Relaxed structures: Zn0.4375Cd0.5625Se/Cd0.25Mg0.75S0.3125Se0.6875 on InP(001)

Each layer is strained to the substrate's lattice, and an alloy is one quasirandom cell.

A superlattice of the two layers (Cd21Mg17S6Se42Zn10), relaxed in r2SCAN:
96
Lattice="8.3226 0 0 0 8.3226 0 0 0 35.4867" pbc="T T T"
Zn 0.026 0.026 0.677
Cd 4.122 0.035 0.709
Zn 0.02 4.135 0.699
Cd 4.135 4.124 0.781
Se 6.353 0.007 2.081
Se 6.375 4.157 2.146
Se 1.955 0.1 2.195
Se 1.937 4.053 2.244
Zn 2.001 2.052 3.673
Cd 6.294 2.054 3.724
Cd 2.019 6.258 3.7
Cd 6.309 6.271 3.707
Se 4.022 2.074 5.069
Se 0.121 1.958 5.242
Se 4.161 6.238 5.219
Se 0.003 6.356 5.384
Cd 0.032 4.112 6.742
Zn 0.035 0.038 6.772
Cd 4.104 0.045 6.766
Cd 4.094 4.104 6.757
Se 6.351 0.125 8.171
Se 1.949 0.001 8.305
Se 6.24 4.046 8.28
Se 2.048 4.162 8.413
Zn 2.011 2.054 9.687
Zn 6.318 2.055 9.679
Zn 2.006 6.271 9.693
Cd 6.321 6.277 9.681
Se 4.163 2.036 10.881
Se 4.047 6.269 11.013
Se 0.004 2.073 11.137
Se 0.121 6.248 11.264
Cd 4.1 4.105 12.488
Zn 0.035 0.039 12.563
Cd 4.114 0.042 12.575
Zn 0.038 4.122 12.552
Se 6.348 0.007 13.949
Se 6.324 4.157 13.898
Se 1.964 0.122 14.084
Se 1.982 4.031 14.058
Cd 6.265 2.101 15.534
Cd 2.063 6.234 15.513
Cd 6.272 6.225 15.514
Zn 2.049 2.078 15.553
Se 0.102 2.134 17.034
Se 4.055 2.073 16.991
Se 0.002 6.194 17.138
Se 4.17 6.254 17.098
Mg 4.197 0.031 18.547
Mg 4.124 4.135 18.51
Cd 8.312 0.033 18.622
Mg 0.033 4.134 18.594
S 6.172 0.027 19.989
Se 6.221 4.128 19.971
Se 2.166 0.017 20.102
Se 2.101 4.145 20.075
Mg 2.081 6.237 21.526
Cd 6.235 6.295 21.497
Cd 6.23 2.023 21.569
Mg 2.091 2.087 21.577
Se 0.055 2.059 23.107
Se 4.105 2.06 23.125
Se 0.051 6.266 23.056
Se 4.104 6.259 23.05
Mg 0.024 4.177 24.531
Mg 4.147 4.187 24.51
Mg 0.088 8.308 24.601
Mg 4.084 8.292 24.578
Se 6.23 4.249 25.949
Se 6.233 8.243 25.948
Se 2.103 4.179 26.024
S 2.101 8.303 26.02
Mg 2.175 2.011 27.39
Cd 6.165 2.084 27.436
Mg 6.222 6.248 27.527
Mg 2.11 6.31 27.458
Se 0.075 2.11 28.819
S 0.022 6.215 28.752
S 4.089 2.054 28.916
S 4.148 6.272 28.855
Mg 0.038 4.249 30.185
Mg 4.117 4.18 30.173
Mg 4.199 8.307 30.258
Cd 8.304 8.251 30.28
Se 6.248 4.195 31.581
Se 2.067 4.192 31.708
S 6.193 8.293 31.673
Se 2.136 8.299 31.784
Cd 6.297 2.057 33.129
Mg 2.035 2.105 33.175
Mg 2.049 6.223 33.241
Cd 6.285 6.267 33.224
Se 4.122 2.103 34.595
Se 4.111 6.219 34.687
Se 0.042 2.086 34.783
Se 0.059 6.237 34.85
